Relaxed surfaces of AgIn4AlSe8 (P2)

Miller indices refer to the conventional cell with roughly a = 5.7 Å, b = 11.7 Å, c = 5.7 Å, beta = 90.2°. A slab's termination, or an adsorbate's site, needn't be the most stable one. Unless it was free, the lattice is the bulk crystal's, which may come from another functional.

A (001) slab (4 Ag, 4 Al, 16 In and 32 Se atoms), relaxed in r2SCAN+rVV10 with the first 22 atoms held:
56
Lattice="5.6987 0 0 0 23.5337 0 0 0 25.8555" pbc="T T F"
Se 1.441 1.494 11.264
Se 4.109 10.413 11.345
Se 1.441 13.261 11.264
Se 4.109 22.18 11.345
Se 4.48 4.468 11.564
Se 4.48 16.235 11.564
Se 1.265 7.168 11.656
Se 1.265 18.934 11.656
Ag 5.686 0.037 12.928
In 2.837 2.854 12.928
In 2.837 8.876 12.928
Ag 5.686 11.804 12.928
In 2.837 14.621 12.928
In 2.837 20.643 12.928
Se 4.408 7.168 14.199
Se 4.408 18.934 14.199
Se 1.194 4.468 14.291
Se 1.194 16.235 14.291
Se 1.564 10.413 14.511
Se 1.564 22.18 14.511
Se 4.232 1.494 14.591
Se 4.232 13.261 14.591
Se 1.017 22.3 8.255
Se 4.667 1.503 8.41
Se 4.452 7.065 8.382
Se 1.131 16.317 8.517
Se 4.284 19.245 8.481
In 2.125 1.738 8.632
Se 1.245 4.298 8.565
In 3.526 21.836 8.606
Se 1.825 10.01 8.743
Ag 0.225 11.851 8.801
Se 4.163 13.551 8.778
In 5.637 8.773 9.897
In 2.844 17.49 9.936
In 2.853 5.942 9.962
Al 0.022 14.798 9.97
Al 5.564 3.017 10.078
In 0.19 20.575 10.092
In 5.483 8.809 15.764
Al 0.109 14.784 15.778
Al 5.652 3.031 15.885
In 2.829 5.723 15.919
In 2.82 17.709 15.893
In 0.037 20.54 15.959
Ag 5.448 0.084 17.055
Se 1.511 1.785 17.078
Se 3.849 21.777 17.113
In 2.148 10.069 17.25
In 3.548 13.505 17.223
Se 4.542 4.55 17.339
Se 4.428 16.064 17.29
Se 1.389 7.478 17.375
Se 1.006 13.27 17.445
Se 1.221 18.832 17.473
Se 4.656 10.533 17.601

A (001) slab (4 Ag, 4 Al, 16 In and 32 Se atoms), relaxed in r2SCAN+rVV10 with the first 22 atoms held:
56
Lattice="5.6987 0 0 0 23.5337 0 0 0 25.8555" pbc="T T F"
Se 1.441 1.494 11.264
Se 4.109 10.413 11.345
Se 1.441 13.261 11.264
Se 4.109 22.18 11.345
Se 4.48 4.468 11.564
Se 4.48 16.235 11.564
Se 1.265 7.168 11.656
Se 1.265 18.934 11.656
Ag 5.686 0.037 12.928
In 2.837 2.854 12.928
In 2.837 8.876 12.928
Ag 5.686 11.804 12.928
In 2.837 14.621 12.928
In 2.837 20.643 12.928
Se 4.408 7.168 14.199
Se 4.408 18.934 14.199
Se 1.194 4.468 14.291
Se 1.194 16.235 14.291
Se 1.564 10.413 14.511
Se 1.564 22.18 14.511
Se 4.232 1.494 14.591
Se 4.232 13.261 14.591
Se 1.073 22.385 8.24
Se 4.646 1.629 8.342
Se 4.466 7.039 8.387
In 3.662 21.866 8.399
Se 1.32 4.171 8.533
Se 1.16 16.309 8.516
Se 4.343 19.225 8.48
In 2.135 1.557 8.718
Se 1.818 9.994 8.732
Ag 0.245 11.857 8.777
Se 4.184 13.559 8.763
In 5.628 8.767 9.9
In 2.859 17.51 9.932
In 2.846 5.915 9.952
Al 0.034 14.804 9.971
Al 5.557 3.039 10.056
In 0.169 20.611 10.124
In 5.505 8.844 15.731
Al 0.116 14.805 15.8
Al 5.64 3.037 15.885
In 2.815 5.744 15.924
In 2.827 17.682 15.904
In 0.045 20.534 15.956
Ag 5.428 0.09 17.079
Se 1.489 1.792 17.093
In 3.538 13.323 17.137
Se 3.855 21.76 17.123
Se 4.513 4.542 17.339
Se 4.353 15.938 17.323
Se 1.33 7.459 17.376
In 2.011 10.099 17.456
Se 1.027 13.396 17.514
Se 1.207 18.805 17.468
Se 4.6 10.618 17.616

A (121) slab (4 Ag, 4 Al, 16 In and 32 Se atoms), relaxed in r2SCAN+rVV10 with the first 17 atoms held:
56
Lattice="8.0887 0 0 -0.0411 14.2686 0 0 0 27.687" pbc="T T F"
Se 4.057 0.098 12.729
Se 4.137 7.274 12.778
Se 1.819 10.836 12.841
Se 1.802 3.797 13.074
Se 6.286 3.789 13.086
Se 7.975 7.047 13.109
Se 6.228 10.672 13.081
Se -0.034 14.121 13.087
In 2.032 1.244 13.778
In 6.077 1.243 13.777
In 4.044 4.889 13.831
Al 6.056 8.419 13.806
Ag 4.024 11.956 13.785
In 2.012 8.491 13.856
Se 0.114 4.992 16.105
Se -0.007 12.084 16.057
Se 5.884 8.554 16.169
Se 4.025 2.428 9.379
Se 8.078 2.423 9.363
Se 6.139 12.988 9.383
Se 0.06 9.585 9.499
Se 1.852 12.836 9.479
Se 3.87 9.356 9.626
Se 5.827 6.166 9.68
Se 2.296 6.185 9.819
In 3.969 14.128 9.925
In 1.94 3.756 10.328
In 6.121 3.755 10.331
In -0.004 7.104 10.378
Al 2.087 10.624 10.446
Ag 0.017 0.105 10.515
In 5.894 10.627 10.469
Se 5.732 1.453 16.405
Se 3.996 4.73 16.449
Se 2.179 1.611 16.462
Se 2.182 8.326 16.461
Se 3.835 11.777 16.649
In 6.02 13.211 17.048
In 6.092 6.214 17.072
In 7.977 2.659 17.24
Al 2.064 6.067 17.221
Ag 8.049 9.576 17.231
In 1.823 13.442 17.201
In 2.956 10.996 19.179
In 6.806 10.77 19.507
Se 2.116 5.772 19.557
Se 6.569 13.372 19.613
Al 5.77 4.021 19.749
Se 6.408 6.251 19.65
Ag 4.001 7.437 19.677
Se 7.542 2.513 19.771
Se 0.897 9.484 19.768
Se 2.184 13.441 19.813
In 4.433 0.784 19.911
Se 3.553 3.296 19.929
Se 4.705 9.764 20.573

A (100) slab (4 Ag, 4 Al, 16 In and 32 Se atoms), relaxed in r2SCAN+rVV10 with the first 22 atoms held:
56
Lattice="11.4556 0 0 5.7278 11.7668 0 0 0 25.7973" pbc="T T F"
Se 7.32 10.413 11.318
Se 13.048 10.413 11.318
Se 4.074 1.494 11.449
Se 9.801 1.494 11.449
Se 4.466 7.168 11.624
Se 10.194 7.168 11.624
Se 7.101 4.468 11.689
Se 12.829 4.468 11.689
Ag 5.74 0.037 12.899
Ag 11.468 0.037 12.899
Al 2.877 2.942 12.899
Al 8.604 2.942 12.899
In 8.604 8.874 12.899
In 14.332 8.874 12.899
Se 4.38 4.468 14.108
Se 10.107 4.468 14.108
Se 7.015 7.168 14.173
Se 12.742 7.168 14.173
Se 1.679 1.494 14.349
Se 7.407 1.494 14.349
Se 9.889 10.413 14.479
Se 15.616 10.413 14.479
In 4.118 7.793 6.85
Se 5.471 0.715 8.209
Se 1.377 1.979 8.167
Se 9.701 4.261 8.38
Se 12.91 7.069 8.385
Se 7.112 7.356 8.391
Ag 5.844 11.647 8.43
Se 4.477 4.147 8.609
Se 15.472 10.023 8.557
Se 10.034 10.502 8.818
Al 3.513 1.978 9.077
In 8.584 5.939 9.902
In 11.26 3.097 10.009
In 2.928 5.793 10.041
In 11.662 8.733 9.96
In 5.761 8.821 10.003
In 6.178 2.677 10.127
In 8.597 5.946 15.705
In 11.649 8.835 15.694
Al 9.223 2.782 15.848
In 5.594 2.991 15.834
In 2.916 5.877 15.935
In 5.652 8.836 15.893
In 1.293 2.544 16.634
Se 10.48 1.413 17.186
Se 7.603 4.038 17.179
Se 12.451 4.957 17.306
Se 10.05 7.303 17.279
In 9.201 9.766 17.328
Se 4.593 7.079 17.39
Ag 5.051 0.539 17.466
Se 6.877 10.549 17.465
Se 3.82 2.614 17.718
Se 11.89 10.186 17.887
